Relaxed structures from a DFT study of the gas-phase reaction RuCp2 + Si(OH)(NH2)3 → Ru(OSi(NH2)3)Cp + CpH; second reactant: a molecular model of a silanol on nitride, surface modeled: silicon nitride

They can include metastable forms and fragments. Learned potentials proposed many of the starting structures.

A free molecule (5 C, 11 H, 3 N, 1 O, 1 Ru and 1 Si atoms, singlet), relaxed in ωB97X-D3(BJ):
22
pbc="F F F"
Ru -0.037 0.53 -0.533
C 0.108 2.629 -0.597
H 0.444 3.26 0.226
C 0.954 2.051 -1.618
H 2.038 2.145 -1.68
C 0.125 1.304 -2.497
H 0.458 0.723 -3.357
C -1.237 1.417 -2.024
H -2.111 0.953 -2.482
C -1.246 2.271 -0.879
H -2.121 2.553 -0.295
N -0.035 -3.294 0.833
H -0.254 -3.936 1.575
H -0.012 -3.718 -0.078
Si 0.487 -1.691 1.073
N -0.87 -0.516 1.206
H -1.787 -0.9 1.009
H -0.939 0.032 2.053
N 1.286 -1.643 2.594
H 1.982 -2.353 2.771
H 1.612 -0.754 2.944
O 1.154 -1.062 -0.244

The products' complex (10 C, 17 H, 3 N, 1 O, 1 Ru and 1 Si atoms, singlet), relaxed in ωB97X-D3(BJ):
33
pbc="F F F"
Ru -0.494 0.59 -0.427
C 1.833 0.264 2.221
H 2.502 -0.413 2.761
C 2.263 1.092 1.037
H 3.017 1.842 1.339
C 0.978 1.783 0.618
H 1.036 2.761 0.135
C -0.055 1.433 1.527
H -0.876 2.093 1.821
C 0.538 0.483 2.509
H -0.012 0.034 3.343
C -0.952 0.824 -2.61
H -0.378 0.301 -3.375
C -2.081 0.305 -1.93
H -2.562 -0.65 -2.142
C -2.473 1.26 -0.916
H -3.341 1.194 -0.261
C -1.555 2.353 -0.992
H -1.58 3.25 -0.373
C -0.602 2.079 -2.036
H 0.222 2.719 -2.347
N -0.187 -3.09 -1.418
H -0.341 -4.07 -1.252
H -0.041 -2.877 -2.391
Si 0.428 -2.026 -0.222
N 1.206 -3.008 0.959
H 1.563 -2.549 1.785
H 1.863 -3.703 0.636
N -0.961 -1.232 0.609
H -0.901 -1.165 1.616
H -1.862 -1.621 0.363
O 1.111 -0.725 -0.825
H 2.694 0.472 0.235
